Relaxed structures: amorphous Al64P27Si9 oxide

A learned potential made each cell by melting and quenching, and DFT then relaxed it at 0 K.

A cell of the glass, with its volume free (Al22O64P10Si3), relaxed in r2SCAN+rVV10:
99
Lattice="10.7359 0 0 0 10.7359 0 0 0 10.7359" pbc="T T T"
O 2.366 2.859 0.063
O 0.548 7.796 0.236
O 0.633 0.97 0.404
O 4.067 4.652 0.401
O 2.944 8.099 0.395
Al 9.713 8.277 0.821
O 9.516 10.028 0.816
O 9.026 1.764 0.941
Al 5.783 4.709 0.912
O 7.505 3.928 0.983
O 4.017 0.983 1.096
P 10.008 0.644 1.226
O 8.156 7.63 1.178
Al 2.232 1.555 1.258
O 6.267 6.246 1.549
Al 8.758 3.188 1.935
Al 3.23 7.931 2.126
O 10.216 4.2 2.2
P 7.407 6.9 2.282
O 2.197 10.707 2.481
Al 3.926 0.042 2.626
O 10.218 8.033 2.591
O 10.319 0.691 2.685
O 1.619 2.277 2.741
O 5.013 4.24 2.683
O 4.101 6.583 2.826
O 4.401 9.11 2.792
O 8.303 5.919 3.034
Al 1.022 3.854 3.065
O 2.507 4.772 3.052
O 1.881 7.967 3.238
P 3.96 5.135 3.281
O 6.839 7.861 3.321
Al 1.047 0.707 3.626
O 8.416 3.188 3.682
P 0.463 8.146 3.717
Al 9.347 4.758 3.837
O 4.426 0.917 4.043
Al 5.45 8.475 4.12
O 0.273 9.508 4.45
O 8.677 0.361 4.617
O 0.187 4.091 4.564
O 0.21 7.033 4.801
Al 8.253 1.957 4.942
O 4.203 5.142 4.875
O 6.003 9.957 4.906
P 5.498 0.648 5.12
O 6.497 1.772 5.076
O 0.907 1.279 5.239
Al 9.35 9.742 5.332
O 4.569 7.554 5.373
O 8.717 8.115 5.446
O 9.143 5.354 5.601
Si 9.635 6.897 5.88
P 4.171 6.237 6.048
Al 10.358 4.021 6.225
O 9.321 2.541 6.342
O 4.871 0.676 6.527
Si 1.731 1.203 6.601
O 2.848 2.348 6.71
O 2.807 6.225 6.692
O 2.304 10.435 6.81
O 9.488 10.143 7.035
O 5.202 5.789 7.065
O 0.63 4.621 7.427
O 10.146 6.976 7.438
Al 9.514 1.178 7.549
Al 3.825 10.407 7.558
O 7.678 1.037 7.804
Al 4.217 2.381 7.775
O 5.952 2.812 7.751
O 0.647 1.352 7.897
O 7.683 6.544 7.962
Al 1.69 5.805 8.093
O 4.571 8.979 8.104
Al 6.122 6.071 8.541
P 7.006 2.139 8.62
O 6.962 9.358 8.614
Al 8.672 9.711 8.594
Si 9.079 6.801 8.715
O 3.94 0.906 8.853
O 3.83 3.64 8.906
O 1.863 7.444 8.863
O 8.169 3.08 8.996
P 5.65 8.86 9.198
O 9.601 0.349 9.25
Al 0.597 0.353 9.407
O 9.212 8.254 9.493
O 5.634 7.404 9.582
O 2.059 5.097 9.709
O 1.639 9.722 9.719
O 6.337 4.918 9.83
O 9.288 5.606 9.782
O 6.344 1.613 9.918
P 3.071 4.062 10.148
Al 8.013 4.456 10.079
P 1.747 8.226 10.15
Al 4.892 0.7 10.322
O 5.302 9.737 10.407

A cell of the glass, with its volume free (Al22O64P10Si3), relaxed in r2SCAN+rVV10:
99
Lattice="10.6774 0 0 0 10.6774 0 0 0 10.6774" pbc="T T T"
O 1.112 4.53 0.131
O 4.949 6.717 0.064
O 2.161 7.238 0.193
O 8.855 0.742 0.435
P 8.223 2.126 0.609
O 9.265 3.251 0.673
Al 1.754 5.779 1.049
O 5.042 2.996 1.062
O 7.739 6.494 1.265
O 5.243 10.653 1.323
Al 5.935 7.013 1.462
Al 9.441 10.185 1.574
O 10.104 8.505 1.744
Al 5.713 1.582 1.885
O 7.403 2.069 1.922
Al 4.555 4.352 2.001
O 3.121 5.435 2.14
O 0.559 6.341 2.237
O 0.037 0.374 2.279
O 5.867 5.435 2.371
O 5.207 8.153 2.559
O 8.069 9.829 2.649
P 0.102 7.661 2.792
O 2.216 1.722 2.935
Al 7.58 5.618 2.901
Al 4.833 9.97 2.912
O 1.453 8.418 3.235
O 4.921 1.149 3.414
Si 0.785 1.182 3.402
O 8.702 4.539 3.525
O 4.132 3.787 3.641
Al 3.577 2.152 3.882
Al 3.321 5.347 3.943
O 3.426 9.608 4.006
O 10.576 2.3 4.115
O 7.245 6.929 4.098
O 10.011 7.418 4.063
P 7.66 10.038 4.088
O 6.152 9.612 4.186
Al 5.636 7.733 4.319
P 1.999 9.31 4.424
O 7.801 0.811 4.47
O 1.163 10.585 4.544
Al 9.664 3.655 4.605
O 4.345 6.537 4.684
O 1.916 5.041 5.001
O 8.361 9.195 5.141
Al 8.62 7.436 5.161
O 2.972 2.228 5.506
O 6.842 2.942 5.746
O 1.927 8.507 5.704
Al 7.443 1.343 6.096
O 9.879 4.103 6.217
O 5.558 8.034 6.17
O 5.373 4.792 6.319
P 1.91 5.237 6.52
Al 4.78 6.439 6.565
O 8.751 6.679 6.635
O 5.999 0.495 6.662
O 0.877 1.729 6.76
P 2.279 2.297 6.826
P 6.374 3.817 6.902
O 3.039 6.181 6.922
O 8.877 1.425 7.008
O 0.741 6.035 7.096
O 2.122 3.85 7.22
Al 5.912 9.44 7.174
Al 1.43 7.757 7.258
Al 9.16 5.194 7.392
O 7.52 4.466 7.609
O 3.141 1.623 7.846
Si 10.222 1.682 7.805
O 0.004 8.571 7.789
Al 4.859 1.087 8
O 5.649 2.882 7.953
O 7.49 9.326 7.973
O 5.193 6.452 8.331
O 4.788 9.953 8.405
O 2.537 8.141 8.58
O 10.545 0.385 8.703
O 10.392 2.931 8.744
Si 10.504 9.523 9.033
O 9.385 5.271 9.324
O 7.626 7.293 9.356
P 7.668 8.791 9.378
P 5.173 5.688 9.621
O 4.265 4.464 9.706
O 4.976 1.311 9.752
Al 5.563 3.014 9.93
O 9.106 9.187 9.891
O 6.526 4.952 9.99
O 7.276 2.419 10.133
Al 10.361 3.959 10.107
P 2.348 8.491 10.056
O 1.004 9.299 10.167
Al 4.984 10.233 10.236
Al 8.04 5.886 10.261
O 6.62 9.317 10.347
O 3.459 9.338 10.62

A cell of the glass, with its volume free (Al23O65P9Si4), relaxed in r2SCAN+rVV10:
101
Lattice="10.7673 0 0 0 10.7673 0 0 0 10.7673" pbc="T T T"
P 0.117 7.941 0.032
P 7.639 0.579 0.157
O 2.87 1.975 0.166
Al 9.65 2.955 0.31
Si 5.741 4.767 0.325
Al 1.431 3.101 0.507
O 9.882 4.719 0.632
O 1.282 8.592 0.748
O 8.741 10.402 0.658
O 5.687 6.213 1.02
Al 2.938 9.017 1.01
O 9.841 7.624 1.064
O 6.53 0.677 1.237
O 5.235 3.536 1.169
Al 8.942 6.043 1.339
Al 3.95 2.525 1.444
O 0 2.381 1.615
O 7.575 4.938 2.05
O 2.694 10.519 2.015
O 2.523 3.453 2.066
Al 4.804 6.749 2.332
O 3.856 8.231 2.291
Al 9.023 10.264 2.393
O 4.469 1.37 2.655
O 3.529 5.622 2.671
O 8.524 1.151 2.881
Al 6.723 1.234 2.967
O 1.084 5.229 3.041
O 8.2 8.89 2.956
P 2.474 4.649 3.091
P 3.353 0.422 3.213
Al 10.08 1.969 3.23
O 9.432 6.232 3.22
O 6.611 2.951 3.276
O 10.551 10.654 3.309
P 7.51 4.15 3.352
O 8.978 3.67 3.646
O 5.462 7.275 3.909
O 2.376 1.293 3.961
Al 10.383 4.807 3.999
Al 8.821 7.692 3.967
Al 4.168 8.519 4.061
O 4.049 10.226 4.138
O 0.324 2.939 4.375
O 6.47 0.375 4.452
O 2.827 4.074 4.458
O 6.998 4.983 4.516
Si 10.692 10.114 4.857
Al 1.928 2.631 4.986
O 9.892 8.646 5.116
Al 6.313 6.419 5.214
O 1.445 9.837 5.223
O 7.791 7.346 5.447
O 3.301 8.019 5.445
O 10.642 5.413 5.622
O 9.923 0.416 5.772
Si 6.163 0.603 6.001
O 4.815 1.599 6.053
O 5.113 6.15 6.451
Al 1.953 8.829 6.532
O 2.569 2.471 6.606
O 1.505 7.014 6.623
Al 8.906 8.114 6.572
O 7.417 1.264 6.809
Al 3.497 6.903 6.778
P 0.288 6.072 6.929
O 5.723 10.081 6.873
Al 8.855 0.377 7.125
P 3.974 2.239 7.174
O 9.91 6.982 7.397
O 8.236 9.421 7.493
O 4.707 3.485 7.589
O 0.694 9.47 7.671
O 3.236 8.527 7.867
O 0.708 5.067 7.96
Al 5.113 5.149 8.042
O 3.399 5.854 8.138
O 3.814 1.259 8.35
O 6.856 5.668 8.298
Al 6.625 9.673 8.318
O 9.867 0.432 8.574
O 9.131 4.758 8.922
P 0.191 10.202 8.893
O 5.605 8.468 9.063
Si 4.036 8.56 9.297
P 7.85 5.36 9.437
O 7.036 0.064 9.616
O 1.304 0.155 9.614
Al 2.943 0.703 9.744
Al 0.107 4.893 9.697
O 10.34 9.099 9.832
O 0.224 3.03 9.938
O 4.687 4.951 9.854
Al 3.076 5.765 9.859
O 0.466 6.768 9.922
O 7.088 4.276 10.293
O 3.646 9.896 10.266
O 8.091 6.488 10.435
O 3.412 7.475 10.376
O 1.878 4.735 10.567
O 8.266 1.964 10.718

A cell of the glass, with its volume free (Al24O67P10Si3), relaxed in r2SCAN+rVV10:
104
Lattice="10.7865 0 0 0 10.7865 0 0 0 10.7865" pbc="T T T"
O 6.049 10.063 0.11
P 3.626 2.987 0.185
O 3.811 4.52 0.161
O 4.923 2.233 0.546
Al 4.647 8.915 0.571
Al 6.133 0.999 0.723
O 8.121 7.553 0.749
O 8.771 3.412 0.817
Al 10.432 4.106 0.932
O 2.527 2.477 1.138
O 0.183 5.679 1.119
O 9.939 0.968 1.163
O 0.947 8.056 1.185
O 1.58 10.604 1.246
Al 0.935 1.619 1.628
O 7.227 1.358 2.005
O 6.026 8.14 1.968
P 7.563 8.201 1.997
O 3.71 8.873 2.077
O 8.138 9.559 2.224
O 0.25 3.177 2.288
Al 7.842 3.183 2.335
Al 1.998 8.803 2.415
Al 8.774 0.495 2.525
O 6.274 3.998 2.478
Al 0.795 6.166 2.654
O 8.688 4.823 2.946
O 4.214 5.411 2.94
O 2.081 7.222 3.215
O 7.799 7.225 3.214
Al 4.858 8.427 3.371
O 1.128 1.353 3.461
P 5.194 4.383 3.466
O 8.689 2.134 3.597
O 10.179 6.771 3.562
O 1.522 4.936 3.736
P 8.84 6.113 3.698
O 9.956 10.626 3.732
O 4.412 3.132 3.849
O 1.463 9.674 3.788
O 5.51 9.977 3.758
Al 0.826 3.308 3.966
P 0.609 0.06 4.187
Al 3.012 6.048 4.164
O 5.822 4.994 4.746
O 4.335 7.391 4.671
O 3.561 0.816 4.803
Si 4.944 0.037 4.976
Si 8.805 2.366 5.198
Al 3.47 2.479 5.164
O 8.466 5.925 5.152
O 10.238 3.196 5.285
O 1.869 3.067 5.441
O 6.058 0.973 5.623
O 7.466 3.268 5.637
O 0.723 0.272 5.653
Al 7.117 5.103 5.891
O 3.297 5.527 5.883
O 8.77 1.074 6.125
O 4.566 9.655 6.067
Al 4.455 6.802 6.44
O 7.932 8.969 6.435
Al 6.069 2.428 6.477
O 4.422 3.095 6.587
O 6.35 6.793 6.656
Al 0.6 3.354 6.766
Al 8.869 10.348 6.966
Al 3.372 4.428 7.303
Si 7.615 7.661 7.255
Al 0.919 0.123 7.404
O 3.555 7.98 7.435
P 3.858 9.464 7.406
O 8.97 6.733 7.535
O 10.089 4.453 7.587
O 7.566 4.729 7.597
O 2.628 10.323 7.573
O 0.718 1.849 7.696
O 10.305 10.001 7.801
O 1.812 4 7.958
O 6.557 2.211 8.138
P 8.918 5.227 8.078
O 4.245 5.589 8.263
O 4.959 9.804 8.416
O 7.6 10.733 8.413
P 7.638 1.462 8.84
O 9.055 1.99 8.826
O 7.44 8.079 8.916
Al 1.485 2.556 9.141
Al 6.438 9.55 9.245
O 3.229 2.589 9.544
O 8.842 5.453 9.596
O 1.475 0.723 9.737
Al 3.785 6.078 9.915
O 10.438 7.607 9.867
O 1.536 9.109 9.896
Al 8.763 7.186 9.973
O 2.032 6.676 10.069
O 7.409 1.449 10.348
O 0.217 2.955 10.412
O 4.666 7.497 10.401
P 1.025 7.716 10.483
Al 9.394 2.054 10.636
O 3.573 10.254 10.621
P 2.083 10.425 10.576
